Relaxed structures from a DFT study of Sc in place of Hf at the 180° domain wall on (100) in polar orthorhombic (Pca21) Hf0.5Zr0.5O2

They can include metastable forms and reference structures, such as a clean host or a free molecule. Learned potentials proposed many of the starting structures, and made any amorphous part.

The defect with the wall at one place (Hf31O128ScZr32, charge -1), relaxed in r2SCAN+rVV10:
192
Lattice="5.0629 5.039 0 -5.0629 5.039 0 -0.0854 -0.0874 41.9046" pbc="T T T"
Hf -4.966 4.945 0.146
Hf 0.097 4.945 0.147
O -2.828 5.792 0.59
O 2.233 5.791 0.59
O -1.244 3.433 1.257
O -1.244 8.471 1.257
O 1.272 3.604 1.365
O 1.272 8.644 1.365
O -0.48 0.805 1.924
O -0.479 5.844 1.925
Zr -2.43 4.913 2.432
Zr 2.632 4.913 2.431
Hf 0.056 2.578 2.765
Hf 0.055 7.617 2.764
O -3.114 6.663 3.231
O 1.95 6.663 3.23
O -1.183 3.95 3.855
O 3.88 3.95 3.855
O -3.735 3.939 3.992
O 1.328 3.939 3.992
O -0.606 1.577 4.516
O -0.606 6.615 4.516
Zr -2.468 2.565 5.048
Zr -2.468 7.604 5.048
Hf 0.063 4.904 5.389
Hf 0.063 9.943 5.389
O -3.156 5.88 5.879
O 1.907 5.88 5.879
O -1.197 3.537 6.457
O -1.197 8.575 6.457
O 1.319 3.537 6.617
O 1.319 8.576 6.617
O -0.619 0.866 7.137
O -0.62 5.905 7.137
Zr -2.475 4.914 7.678
Zr 2.588 4.914 7.678
Hf 0.053 2.572 8.015
Hf 0.053 7.611 8.014
O -3.167 6.637 8.507
O 1.896 6.636 8.506
O -1.205 3.938 9.075
O 3.858 3.938 9.076
O -3.752 3.942 9.237
O 1.31 3.942 9.237
O -0.626 1.571 9.763
O -0.626 6.61 9.763
Zr -2.485 2.563 10.306
Zr -2.485 7.602 10.306
Hf 0.049 4.905 10.642
Hf 0.049 9.944 10.642
O -3.167 5.874 11.126
O 1.896 5.874 11.126
O -1.211 3.539 11.697
O -1.211 8.578 11.697
O 1.303 3.531 11.85
O 1.303 8.57 11.849
O -0.617 0.857 12.403
O -0.617 5.896 12.403
Zr -2.489 4.909 12.933
Zr 2.574 4.908 12.933
Hf 0.048 2.572 13.269
Hf 0.048 7.611 13.269
O -3.141 6.665 13.726
O 1.921 6.664 13.726
O -1.226 3.917 14.323
O 3.837 3.917 14.323
O -3.775 3.965 14.44
O 1.288 3.965 14.441
O -0.53 1.615 15.077
O -0.531 6.653 15.077
Zr -2.505 2.558 15.551
Zr 2.557 2.557 15.551
Hf 0.073 4.888 15.877
Hf 0.071 9.926 15.876
O -2.887 5.74 16.241
O 2.179 5.74 16.24
O 1.193 3.334 17.008
O -1.324 3.667 16.993
O 1.192 8.373 17.007
O -1.323 8.704 16.993
O 0.169 0.734 17.723
O 0.173 5.772 17.723
Zr -2.717 4.91 18.169
Zr 2.349 4.91 18.169
Hf -0.163 2.574 18.49
Hf -0.162 7.611 18.492
O -2.131 6.709 18.869
O 2.931 6.71 18.869
O -3.959 3.988 19.563
O 1.105 3.989 19.566
O -1.413 3.934 19.678
O 3.65 3.934 19.677
O 0.472 1.62 20.23
O 0.472 6.658 20.231
Zr 2.359 2.589 20.777
Zr 2.359 7.628 20.777
Hf -0.164 4.921 21.11
Hf 4.898 4.926 21.109
O -2.025 5.886 21.543
O 3.035 5.885 21.541
O 1.093 3.547 22.162
O 1.093 8.588 22.153
O -1.422 3.56 22.311
O -1.424 8.599 22.305
O 0.508 0.885 22.826
O 0.509 5.92 22.825
Zr -2.696 4.927 23.403
Zr 2.365 4.928 23.403
Hf -0.162 2.585 23.748
Hf -0.163 7.624 23.728
O -2.007 6.654 24.189
O 3.054 6.654 24.186
O -3.972 3.956 24.754
O 1.096 3.964 24.781
O -1.425 3.953 24.944
O 3.642 3.955 24.926
O 0.523 1.577 25.45
O 0.513 6.626 25.442
Zr -2.704 2.591 26.031
Zr 2.381 2.584 26.033
Hf -0.159 4.94 26.382
Hf 4.896 4.913 26.361
O -2.001 5.898 26.83
O 3.065 5.911 26.823
O 1.087 3.53 27.397
O 1.109 8.624 27.363
O -1.434 8.605 27.546
O -1.42 3.554 27.576
O 0.504 0.884 28.085
O 0.545 5.91 28.068
Zr -2.72 4.911 28.645
Zr 2.364 4.923 28.624
Hf -0.166 2.578 28.971
Sc -0.195 7.603 28.968
O -2.06 6.628 29.475
O 3.071 6.639 29.463
O 1.086 3.939 30.02
O -3.968 3.969 30.052
O -1.425 3.946 30.198
O 3.617 3.962 30.205
O 0.495 1.587 30.732
O 0.536 6.601 30.729
Zr 2.375 2.565 31.22
Zr 2.343 7.602 31.224
Hf -0.16 4.919 31.57
Hf 4.899 4.896 31.559
O -1.993 5.891 32.105
O 3.059 5.893 32.105
O 1.097 3.551 32.65
O 1.093 8.581 32.666
O -1.426 3.535 32.824
O -1.419 8.573 32.822
O 0.524 0.869 33.349
O 0.517 5.906 33.361
Zr -2.687 4.919 33.854
Zr 2.377 4.921 33.851
Hf -0.155 2.578 34.186
Hf -0.154 7.618 34.197
O -1.993 6.638 34.727
O 3.07 6.638 34.728
O -3.957 3.937 35.285
O 1.105 3.934 35.279
O -1.411 3.953 35.44
O 3.652 3.954 35.44
O 0.523 1.578 35.981
O 0.526 6.618 35.986
Zr -2.678 2.567 36.479
Zr 2.382 2.566 36.478
Hf -0.143 4.904 36.821
Hf 4.92 4.905 36.823
O -1.992 5.877 37.344
O 3.071 5.877 37.345
O 1.115 3.55 37.91
O 1.115 8.589 37.912
O -1.406 3.519 38.038
O -1.407 8.558 38.038
O 0.496 0.842 38.633
O 0.495 5.879 38.634
Zr -2.651 4.909 39.1
Zr 2.412 4.909 39.1
Hf -0.165 2.578 39.441
Hf -0.166 7.616 39.44
O -2.12 6.708 39.927
O 2.944 6.708 39.927
O -3.87 3.86 40.538
O 1.192 3.86 40.538
O -1.327 4.068 40.639
O 3.736 4.068 40.638
O 0.183 1.667 41.274
O 0.182 6.706 41.274
Zr -2.66 2.53 41.722
Zr 2.403 2.531 41.723

The defect with the wall at one place (Hf31O128ScZr32, charge -1), relaxed in r2SCAN+rVV10:
192
Lattice="5.0629 5.039 0 -5.0629 5.039 0 -0.0854 -0.0874 41.9046" pbc="T T T"
Hf -4.96 4.935 0.165
Hf 0.104 4.935 0.165
O -2.838 5.785 0.574
O 2.226 5.784 0.572
O -1.229 3.436 1.242
O -1.229 8.474 1.242
O 1.286 3.596 1.352
O 1.286 8.635 1.352
O -0.479 0.808 1.907
O -0.479 5.847 1.907
Zr -2.423 4.909 2.453
Zr 2.64 4.91 2.453
Hf 0.07 2.572 2.783
Hf 0.069 7.611 2.784
O -3.103 6.66 3.212
O 1.961 6.661 3.212
O -1.168 3.951 3.843
O 3.895 3.951 3.841
O -3.72 3.933 3.979
O 1.343 3.932 3.981
O -0.593 1.571 4.496
O -0.593 6.608 4.497
Zr -2.45 2.568 5.072
Zr -2.451 7.607 5.072
Hf 0.083 4.904 5.409
Hf 0.084 9.948 5.408
O -3.135 5.879 5.86
O 1.925 5.88 5.861
O -1.174 3.533 6.449
O -1.173 8.574 6.441
O 1.341 3.544 6.613
O 1.343 8.583 6.606
O -0.599 0.876 7.116
O -0.601 5.911 7.115
Zr -2.448 4.913 7.703
Zr 2.613 4.913 7.703
Hf 0.081 2.568 8.046
Hf 0.082 7.607 8.026
O -3.141 6.636 8.492
O 1.92 6.636 8.494
O 3.894 3.941 9.05
O -1.174 3.948 9.074
O -3.721 3.94 9.227
O 1.346 3.937 9.245
O -0.609 1.56 9.745
O -0.598 6.609 9.737
Zr -2.461 2.57 10.333
Zr -2.439 7.616 10.332
Hf 0.08 4.927 10.681
Hf 0.087 9.939 10.659
O -3.148 5.9 11.124
O 1.918 5.887 11.131
O -1.167 3.519 11.694
O -1.188 8.613 11.661
O 1.355 8.594 11.847
O 1.341 3.544 11.879
O -0.585 0.875 12.383
O -0.628 5.901 12.366
Zr -2.445 4.913 12.924
Zr 2.641 4.901 12.946
Hf 0.086 2.567 13.272
Sc 0.115 7.592 13.267
O -3.153 6.628 13.764
O 1.979 6.617 13.775
O -1.166 3.93 14.318
O 3.888 3.959 14.351
O 1.344 3.935 14.502
O -3.697 3.951 14.507
O -0.579 1.577 15.031
O -0.618 6.591 15.028
Zr -2.455 2.557 15.521
Zr -2.424 7.594 15.525
Hf 0.078 4.911 15.87
Hf 0.083 9.926 15.861
O -3.145 5.887 16.407
O 1.909 5.884 16.407
O -1.179 3.545 16.949
O -1.175 8.574 16.965
O 1.343 3.53 17.13
O 1.336 8.568 17.126
O -0.609 0.864 17.647
O -0.603 5.9 17.66
Zr -2.459 4.916 18.153
Zr 2.605 4.914 18.157
Hf 0.07 2.571 18.487
Hf 0.07 7.611 18.5
O -3.158 6.629 19.031
O 1.905 6.63 19.031
O -1.188 3.93 19.579
O 3.874 3.933 19.585
O -3.735 3.944 19.75
O 1.328 3.944 19.75
O -0.615 1.571 20.275
O -0.616 6.61 20.279
Zr -2.467 2.56 20.784
Zr -2.471 7.599 20.786
Hf -5.004 4.903 21.123
Hf 0.059 4.902 21.122
O -3.165 5.881 21.652
O 1.898 5.881 21.651
O -1.199 3.544 22.207
O -1.199 8.582 22.209
O 1.317 3.53 22.369
O 1.317 8.569 22.369
O -0.621 0.865 22.904
O -0.62 5.903 22.905
Zr -2.479 4.915 23.412
Zr 2.583 4.915 23.413
Hf 0.053 2.574 23.752
Hf 0.053 7.614 23.752
O -3.165 6.641 24.268
O 1.899 6.641 24.268
O -1.207 3.935 24.832
O 3.856 3.936 24.832
O -3.756 3.951 24.981
O 1.307 3.951 24.981
O -0.612 1.585 25.545
O -0.613 6.624 25.545
Zr -2.485 2.568 26.039
Zr 2.578 2.568 26.039
Hf -5.012 4.902 26.378
Hf 0.051 4.902 26.378
O -3.14 5.853 26.866
O 1.923 5.853 26.866
O -1.223 3.562 27.46
O -1.223 8.601 27.46
O 1.292 3.51 27.571
O 1.292 8.549 27.571
O -0.528 0.822 28.217
O -0.528 5.861 28.217
Zr -2.502 4.923 28.656
Zr 2.561 4.923 28.656
Hf 0.071 2.592 28.985
Hf 0.071 7.631 28.985
O -2.879 6.78 29.376
O 2.183 6.78 29.376
O -1.318 3.817 30.129
O 3.745 3.817 30.129
O -3.864 4.149 30.138
O 1.199 4.149 30.138
O 0.179 1.714 30.859
O 0.178 6.753 30.859
Zr -2.714 2.576 31.273
Zr 2.349 2.577 31.273
Hf -0.155 4.911 31.598
Hf 4.908 4.911 31.598
O -2.125 5.817 32.007
O 2.936 5.816 32.007
O 1.114 3.501 32.694
O 1.114 8.54 32.695
O -1.404 3.548 32.808
O -1.404 8.587 32.808
O 0.477 0.824 33.37
O 0.476 5.863 33.37
Zr -2.691 4.901 33.879
Zr 2.372 4.901 33.879
Hf -0.153 2.567 34.215
Hf -0.153 7.606 34.215
O -2.018 6.644 34.678
O 3.045 6.643 34.678
O -3.954 3.936 35.287
O 1.109 3.936 35.287
O -1.407 3.937 35.428
O 3.656 3.937 35.429
O 0.514 1.575 35.973
O 0.514 6.614 35.973
Zr -2.68 2.561 36.5
Zr 2.383 2.561 36.5
Hf -0.142 4.897 36.843
Hf 4.921 4.897 36.843
O -2.001 5.863 37.315
O 3.062 5.863 37.316
O 1.119 3.537 37.901
O 1.119 8.576 37.901
O -1.403 3.515 38.026
O -1.403 8.554 38.027
O 0.49 0.833 38.618
O 0.489 5.871 38.618
Zr -2.648 4.899 39.122
Zr 2.414 4.9 39.122
Hf -0.167 2.569 39.458
Hf -0.167 7.608 39.458
O -2.13 6.707 39.904
O 2.932 6.707 39.903
O -3.862 3.847 40.528
O 1.2 3.847 40.527
O -1.318 4.065 40.623
O 3.745 4.065 40.623
O 0.157 1.656 41.262
O 0.159 6.695 41.262
Zr -2.647 2.522 41.745
Zr 2.416 2.522 41.745

The defect with the wall at one place (Hf31O128ScZr32, charge -1), relaxed in r2SCAN+rVV10:
192
Lattice="5.0629 5.039 0 -5.0629 5.039 0 -0.0854 -0.0874 41.9046" pbc="T T T"
Hf -4.962 4.943 0.155
Hf 0.1 4.945 0.155
O -2.831 5.79 0.587
O 2.229 5.79 0.587
O -1.24 3.434 1.254
O -1.24 8.473 1.254
O 1.275 3.603 1.363
O 1.276 8.641 1.363
O -0.482 0.807 1.919
O -0.482 5.846 1.921
Zr -2.43 4.913 2.441
Zr 2.633 4.912 2.441
Hf 0.057 2.577 2.773
Hf 0.057 7.616 2.773
O -3.114 6.662 3.226
O 1.949 6.662 3.226
O 3.881 3.95 3.853
O -1.181 3.95 3.853
O -3.734 3.937 3.99
O 1.329 3.937 3.99
O -0.606 1.574 4.511
O -0.607 6.613 4.511
Zr -2.467 2.565 5.058
Zr -2.468 7.604 5.058
Hf 0.064 4.904 5.398
Hf 0.064 9.943 5.397
O -3.156 5.879 5.875
O 1.907 5.879 5.874
O -1.196 3.534 6.455
O -1.197 8.573 6.455
O 1.319 3.538 6.616
O 1.319 8.577 6.616
O -0.62 0.867 7.132
O -0.621 5.906 7.133
Zr -2.475 4.912 7.688
Zr 2.588 4.912 7.689
Hf 0.053 2.57 8.024
Hf 0.053 7.609 8.023
O -3.167 6.635 8.502
O 1.895 6.635 8.502
O -1.205 3.938 9.074
O 3.858 3.938 9.074
O -3.753 3.939 9.236
O 1.31 3.939 9.236
O -0.627 1.569 9.759
O -0.627 6.608 9.759
Zr -2.485 2.563 10.317
Zr -2.485 7.602 10.316
Hf 0.049 4.905 10.652
Hf 0.049 9.943 10.652
O -3.168 5.873 11.123
O 1.896 5.873 11.122
O -1.212 3.537 11.696
O -1.212 8.576 11.696
O 1.302 3.532 11.85
O 1.302 8.57 11.849
O -0.618 0.857 12.398
O -0.617 5.896 12.399
Zr -2.49 4.906 12.944
Zr 2.574 4.906 12.944
Hf 0.048 2.569 13.278
Hf 0.048 7.608 13.279
O -3.141 6.663 13.723
O 1.921 6.663 13.723
O -1.227 3.917 14.321
O 3.836 3.917 14.321
O -3.775 3.963 14.44
O 1.287 3.961 14.442
O -0.531 1.612 15.072
O -0.531 6.649 15.075
Zr -2.506 2.556 15.561
Zr 2.555 2.557 15.563
Hf 0.073 4.884 15.886
Hf 0.073 9.926 15.886
O -2.887 5.739 16.239
O 2.175 5.738 16.238
O 1.19 3.333 17.013
O -1.324 3.665 16.994
O 1.19 8.372 17.002
O -1.325 8.705 16.989
O 0.167 0.739 17.72
O 0.171 5.772 17.723
Zr -2.714 4.909 18.178
Zr 2.345 4.912 18.179
Hf -0.165 2.572 18.512
Hf -0.165 7.612 18.493
O -2.131 6.709 18.869
O 2.927 6.711 18.867
O -3.965 3.986 19.549
O 1.103 3.993 19.576
O -1.419 3.935 19.685
O 3.648 3.939 19.668
O 0.475 1.612 20.235
O 0.462 6.664 20.229
Zr 2.367 2.591 20.785
Zr 2.345 7.638 20.785
Hf -0.166 4.939 21.136
Hf 4.89 4.91 21.115
O 3.036 5.899 21.546
O -2.03 5.886 21.553
O 1.103 8.619 22.133
O 1.084 3.526 22.164
O -1.425 3.557 22.323
O -1.439 8.608 22.293
O 0.486 0.878 22.844
O 0.528 5.903 22.828
Zr -2.728 4.913 23.395
Zr 2.356 4.924 23.373
Hf -0.17 2.582 23.723
Sc -0.198 7.607 23.718
O -2.073 6.635 24.216
O 3.058 6.646 24.204
O 1.083 3.945 24.775
O -3.97 3.976 24.807
O -1.429 3.949 24.948
O 3.613 3.964 24.954
O 0.486 1.593 25.483
O 0.528 6.606 25.481
Zr 2.37 2.569 25.969
Zr 2.338 7.605 25.973
Hf -0.164 4.922 26.319
Hf 4.895 4.899 26.309
O -1.999 5.894 26.853
O 3.054 5.896 26.853
O 1.093 3.553 27.399
O 1.089 8.582 27.416
O -1.43 3.542 27.577
O -1.423 8.579 27.574
O 0.521 0.872 28.096
O 0.514 5.909 28.109
Zr -2.693 4.922 28.605
Zr 2.371 4.924 28.601
Hf -0.158 2.58 28.935
Hf -0.158 7.62 28.947
O -1.994 6.638 29.478
O 3.069 6.637 29.479
O -3.963 3.941 30.034
O 1.1 3.938 30.027
O -1.417 3.95 30.199
O 3.646 3.951 30.199
O 0.526 1.577 30.721
O 0.528 6.617 30.726
Zr -2.682 2.566 31.234
Zr 2.377 2.566 31.232
Hf -0.149 4.909 31.569
Hf 4.914 4.91 31.571
O -1.987 5.888 32.1
O 3.076 5.888 32.101
O 1.107 3.549 32.654
O 1.108 8.587 32.656
O -1.408 3.537 32.82
O -1.409 8.575 32.82
O 0.534 0.872 33.347
O 0.533 5.91 33.349
Zr -2.675 4.92 33.861
Zr 2.387 4.92 33.861
Hf -0.144 2.578 34.2
Hf -0.144 7.617 34.199
O -1.984 6.641 34.721
O 3.079 6.64 34.721
O -3.948 3.938 35.279
O 1.115 3.938 35.279
O -1.401 3.953 35.438
O 3.662 3.953 35.437
O 0.533 1.578 35.978
O 0.534 6.617 35.978
Zr -2.671 2.568 36.487
Zr 2.392 2.568 36.487
Hf -0.136 4.906 36.83
Hf 4.927 4.906 36.83
O -1.986 5.877 37.339
O 3.076 5.877 37.339
O 1.121 3.549 37.907
O 1.121 8.588 37.907
O -1.4 3.521 38.036
O -1.4 8.56 38.035
O 0.5 0.842 38.629
O 0.501 5.882 38.63
Zr -2.646 4.908 39.109
Zr 2.417 4.908 39.11
Hf -0.162 2.577 39.449
Hf -0.163 7.616 39.447
O -2.119 6.71 39.921
O 2.945 6.71 39.922
O -3.865 3.858 40.535
O 1.197 3.859 40.535
O -1.322 4.07 40.635
O 3.741 4.069 40.636
O 0.179 1.666 41.272
O 0.178 6.706 41.271
Zr -2.656 2.529 41.732
Zr 2.407 2.529 41.732

The defect with the wall at one place (Hf31O128ScZr32, charge -1), relaxed in r2SCAN+rVV10:
192
Lattice="5.0629 5.039 0 -5.0629 5.039 0 -0.0854 -0.0874 41.9046" pbc="T T T"
Hf -4.962 4.945 0.155
Hf 0.101 4.945 0.155
O -2.83 5.793 0.586
O 2.232 5.792 0.586
O -1.239 3.438 1.254
O -1.239 8.477 1.254
O 1.277 3.606 1.363
O 1.277 8.645 1.363
O -0.48 0.811 1.92
O -0.48 5.85 1.92
Zr -2.429 4.917 2.441
Zr 2.634 4.918 2.441
Hf 0.059 2.581 2.773
Hf 0.058 7.62 2.772
O -3.112 6.668 3.226
O 1.951 6.668 3.226
O -1.18 3.956 3.852
O 3.883 3.956 3.852
O -3.733 3.943 3.99
O 1.33 3.943 3.99
O -0.606 1.581 4.511
O -0.606 6.62 4.511
Zr -2.466 2.573 5.058
Zr -2.466 7.612 5.058
Hf 0.065 4.912 5.397
Hf 0.065 9.951 5.397
O -3.156 5.888 5.874
O 1.907 5.888 5.874
O -1.195 3.544 6.454
O -1.195 8.583 6.454
O 1.321 3.549 6.617
O 1.321 8.587 6.617
O -0.62 0.877 7.13
O -0.62 5.916 7.13
Zr -2.473 4.924 7.688
Zr 2.589 4.924 7.688
Hf 0.054 2.58 8.022
Hf 0.054 7.619 8.022
O -3.169 6.645 8.503
O 1.894 6.645 8.503
O -1.204 3.95 9.072
O 3.859 3.95 9.073
O -3.751 3.949 9.239
O 1.311 3.949 9.24
O -0.632 1.579 9.752
O -0.632 6.618 9.752
Zr -2.483 2.576 10.317
Zr 2.579 2.576 10.317
Hf 0.048 4.92 10.651
Hf 0.047 9.958 10.65
O -3.176 5.893 11.126
O 1.887 5.892 11.125
O -1.211 3.552 11.695
O -1.211 8.591 11.695
O 1.304 3.551 11.86
O 1.303 8.59 11.859
O -0.634 0.883 12.379
O -0.633 5.923 12.38
Zr -2.492 4.926 12.945
Zr 2.572 4.927 12.945
Hf 0.044 2.584 13.279
Hf 0.043 7.624 13.28
O -3.172 6.657 13.745
O 1.889 6.657 13.744
O -1.217 3.954 14.318
O 3.846 3.954 14.319
O -3.767 3.96 14.472
O 1.297 3.957 14.474
O -0.622 1.594 15.019
O -0.624 6.632 15.021
Zr -2.494 2.586 15.571
Zr 2.568 2.585 15.573
Hf 0.045 4.92 15.906
Hf 0.043 9.963 15.908
O -3.147 5.868 16.348
O 1.92 5.866 16.343
O -1.231 3.573 16.945
O -1.232 8.616 16.943
O 1.283 3.53 17.07
O 1.283 8.568 17.06
O -0.539 0.85 17.697
O -0.529 5.877 17.693
Zr -2.505 4.932 18.188
Zr 2.547 4.94 18.192
Hf 0.077 2.605 18.527
Hf 0.063 7.646 18.508
O -2.87 6.793 18.862
O 2.15 6.79 18.866
O -1.329 3.818 19.621
O 3.736 3.842 19.609
O -3.878 4.158 19.618
O 1.189 4.16 19.646
O 0.187 1.707 20.349
O 0.136 6.766 20.346
Zr 2.363 2.582 20.808
Zr 2.332 7.634 20.805
Hf -0.168 4.932 21.147
Hf 4.894 4.905 21.127
O -2.14 5.814 21.505
O 2.933 5.839 21.495
O 1.098 3.482 22.195
O 1.108 8.571 22.167
O -1.416 3.55 22.315
O -1.431 8.606 22.287
O 0.447 0.83 22.875
O 0.489 5.853 22.855
Zr -2.734 4.889 23.4
Zr 2.349 4.901 23.377
Hf -0.171 2.564 23.726
Sc -0.197 7.593 23.719
O -2.094 6.629 24.197
O 3.037 6.64 24.185
O 1.082 3.932 24.788
O -3.97 3.964 24.821
O -1.429 3.932 24.946
O 3.613 3.948 24.952
O 0.476 1.583 25.491
O 0.517 6.597 25.487
Zr 2.367 2.554 25.968
Zr 2.335 7.59 25.973
Hf -0.164 4.906 26.322
Hf 4.893 4.883 26.313
O -2.006 5.877 26.847
O 3.047 5.879 26.849
O 1.093 3.537 27.404
O 1.089 8.565 27.422
O -1.43 3.527 27.577
O -1.424 8.564 27.575
O 0.516 0.856 28.099
O 0.509 5.892 28.111
Zr -2.694 4.909 28.605
Zr 2.37 4.91 28.603
Hf -0.158 2.567 28.937
Hf -0.157 7.606 28.949
O -1.997 6.626 29.478
O 3.067 6.626 29.478
O -3.963 3.93 30.036
O 1.099 3.927 30.03
O -1.417 3.939 30.2
O 3.645 3.939 30.2
O 0.525 1.567 30.723
O 0.527 6.606 30.727
Zr -2.682 2.557 31.235
Zr 2.377 2.556 31.233
Hf -0.149 4.898 31.571
Hf 4.914 4.899 31.572
O -1.987 5.879 32.1
O 3.076 5.879 32.102
O 1.107 3.54 32.656
O 1.108 8.578 32.658
O -1.408 3.528 32.822
O -1.409 8.567 32.821
O 0.533 0.864 33.349
O 0.532 5.902 33.35
Zr -2.675 4.913 33.863
Zr 2.388 4.913 33.863
Hf -0.143 2.571 34.201
Hf -0.143 7.609 34.2
O -1.984 6.634 34.722
O 3.079 6.634 34.722
O -3.948 3.933 35.281
O 1.115 3.932 35.28
O -1.401 3.947 35.439
O 3.662 3.947 35.439
O 0.534 1.573 35.98
O 0.534 6.612 35.98
Zr -2.671 2.564 36.489
Zr 2.392 2.564 36.489
Hf -0.136 4.902 36.831
Hf 4.927 4.902 36.831
O -1.986 5.874 37.34
O 3.077 5.874 37.34
O 1.122 3.547 37.908
O 1.122 8.586 37.908
O -1.4 3.518 38.037
O -1.4 8.557 38.037
O 0.5 0.84 38.63
O 0.5 5.879 38.631
Zr -2.645 4.907 39.11
Zr 2.418 4.907 39.11
Hf -0.162 2.576 39.448
Hf -0.162 7.615 39.449
O -2.119 6.71 39.922
O 2.944 6.71 39.922
O -3.865 3.859 40.536
O 1.198 3.859 40.536
O -1.321 4.069 40.636
O 3.742 4.069 40.636
O 0.178 1.667 41.273
O 0.178 6.706 41.273
Zr -2.654 2.531 41.732
Zr 2.409 2.531 41.732

The defect with the wall at one place (Hf31O128ScZr32, charge -1), relaxed in r2SCAN+rVV10:
192
Lattice="5.0629 5.039 0 -5.0629 5.039 0 -0.0854 -0.0874 41.9046" pbc="T T T"
Hf -4.962 4.945 0.155
Hf 0.101 4.945 0.155
O -2.83 5.791 0.587
O 2.233 5.791 0.587
O -1.24 3.435 1.254
O -1.239 8.474 1.255
O 1.277 3.605 1.363
O 1.277 8.644 1.363
O -0.48 0.808 1.921
O -0.481 5.847 1.921
Zr -2.429 4.914 2.441
Zr 2.634 4.914 2.441
Hf 0.058 2.579 2.773
Hf 0.058 7.617 2.773
O -3.113 6.664 3.226
O 1.95 6.664 3.226
O -1.18 3.952 3.853
O 3.882 3.952 3.853
O -3.733 3.938 3.991
O 1.33 3.938 3.991
O -0.606 1.576 4.511
O -0.606 6.615 4.511
Zr -2.466 2.567 5.058
Zr -2.466 7.606 5.058
Hf 0.065 4.906 5.397
Hf 0.065 9.945 5.397
O -3.156 5.882 5.875
O 1.907 5.882 5.875
O -1.195 3.537 6.454
O -1.195 8.576 6.454
O 1.321 3.542 6.618
O 1.321 8.581 6.618
O -0.621 0.87 7.13
O -0.621 5.909 7.13
Zr -2.473 4.915 7.689
Zr 2.59 4.915 7.689
Hf 0.054 2.572 8.023
Hf 0.054 7.611 8.023
O -3.17 6.635 8.504
O 1.893 6.635 8.504
O -1.203 3.94 9.073
O 3.86 3.94 9.073
O -3.751 3.938 9.241
O 1.312 3.938 9.241
O -0.633 1.568 9.751
O -0.633 6.607 9.751
Zr -2.483 2.564 10.318
Zr -2.483 7.603 10.318
Hf 0.047 4.909 10.651
Hf 0.047 9.947 10.651
O -3.179 5.883 11.128
O 1.884 5.883 11.128
O -1.211 3.54 11.695
O -1.211 8.579 11.695
O 1.304 3.541 11.864
O 1.304 8.579 11.864
O -0.64 0.873 12.374
O -0.639 5.911 12.375
Zr -2.491 4.913 12.947
Zr 2.573 4.913 12.947
Hf 0.041 2.57 13.279
Hf 0.041 7.608 13.281
O -3.182 6.637 13.749
O 1.881 6.637 13.749
O -1.217 3.939 14.319
O 3.846 3.939 14.319
O -3.765 3.94 14.483
O 1.297 3.939 14.485
O -0.639 1.569 15.002
O -0.639 6.606 15.004
Zr -2.496 2.566 15.575
Zr 2.565 2.566 15.575
Hf 0.039 4.905 15.91
Hf 0.039 9.948 15.909
O -3.176 5.874 16.367
O 1.886 5.873 16.367
O -1.222 3.538 16.945
O -1.222 8.578 16.941
O 1.291 3.534 17.101
O 1.292 8.573 17.093
O -0.625 0.861 17.644
O -0.625 5.898 17.645
Zr -2.498 4.908 18.199
Zr 2.562 4.907 18.203
Hf 0.042 2.567 18.548
Hf 0.041 7.61 18.527
O -3.14 6.669 18.969
O 1.917 6.669 18.964
O -1.239 3.918 19.574
O 3.829 3.918 19.564
O -3.787 3.971 19.679
O 1.279 3.968 19.698
O -0.532 1.602 20.326
O -0.523 6.661 20.319
Zr -2.523 2.565 20.813
Zr 2.562 2.563 20.819
Hf 0.066 9.905 21.147
Hf 0.059 4.902 21.157
O -2.855 5.74 21.489
O 2.156 5.749 21.489
O -1.321 3.631 22.25
O 1.199 8.395 22.239
O -1.342 8.725 22.231
O 1.191 3.325 22.26
O 0.186 0.737 22.978
O 0.157 5.737 22.991
Zr -2.724 4.888 23.412
Zr 2.331 4.9 23.407
Hf -0.16 2.562 23.736
Sc -0.184 7.592 23.729
O 2.94 6.696 24.131
O -2.208 6.686 24.156
O 1.096 3.97 24.822
O -1.415 3.929 24.938
O 3.625 3.947 24.947
O -3.951 4.01 24.851
O 0.43 1.628 25.523
O 0.485 6.642 25.516
Zr 2.361 2.573 25.976
Zr 2.331 7.611 25.977
Hf -0.166 4.922 26.323
Hf 4.892 4.897 26.315
O -2.024 5.88 26.83
O 3.023 5.881 26.831
O 1.092 3.547 27.417
O 1.089 8.576 27.433
O -1.431 3.542 27.575
O -1.425 8.579 27.574
O 0.507 0.863 28.107
O 0.497 5.899 28.119
Zr -2.697 4.92 28.606
Zr 2.366 4.923 28.603
Hf -0.159 2.581 28.939
Hf -0.159 7.621 28.951
O -2.005 6.641 29.472
O 3.06 6.641 29.473
O -3.963 3.944 30.041
O 1.099 3.941 30.035
O -1.418 3.951 30.199
O 3.644 3.951 30.199
O 0.52 1.581 30.726
O 0.523 6.62 30.73
Zr -2.684 2.568 31.235
Zr 2.375 2.567 31.233
Hf -0.15 4.909 31.572
Hf 4.913 4.91 31.573
O -1.99 5.888 32.099
O 3.073 5.888 32.1
O 1.107 3.548 32.657
O 1.107 8.587 32.659
O -1.409 3.538 32.821
O -1.409 8.576 32.821
O 0.532 0.872 33.349
O 0.531 5.91 33.35
Zr -2.676 4.921 33.862
Zr 2.387 4.921 33.862
Hf -0.144 2.579 34.201
Hf -0.144 7.618 34.201
O -1.984 6.641 34.722
O 3.079 6.641 34.722
O -3.948 3.94 35.281
O 1.115 3.939 35.281
O -1.401 3.954 35.439
O 3.662 3.953 35.439
O 0.534 1.579 35.98
O 0.534 6.618 35.98
Zr -2.671 2.569 36.488
Zr 2.392 2.569 36.488
Hf -0.136 4.907 36.831
Hf 4.927 4.907 36.831
O -1.986 5.878 37.34
O 3.077 5.878 37.34
O 1.122 3.551 37.908
O 1.122 8.589 37.908
O -1.399 3.522 38.037
O -1.4 8.561 38.037
O 0.501 0.844 38.63
O 0.501 5.883 38.63
Zr -2.645 4.91 39.11
Zr 2.418 4.91 39.11
Hf -0.162 2.579 39.449
Hf -0.162 7.618 39.449
O -2.117 6.711 39.923
O 2.946 6.711 39.923
O -3.865 3.86 40.536
O 1.198 3.86 40.536
O -1.321 4.07 40.636
O 3.742 4.07 40.636
O 0.181 1.667 41.272
O 0.18 6.706 41.272
Zr -2.655 2.53 41.732
Zr 2.408 2.53 41.732
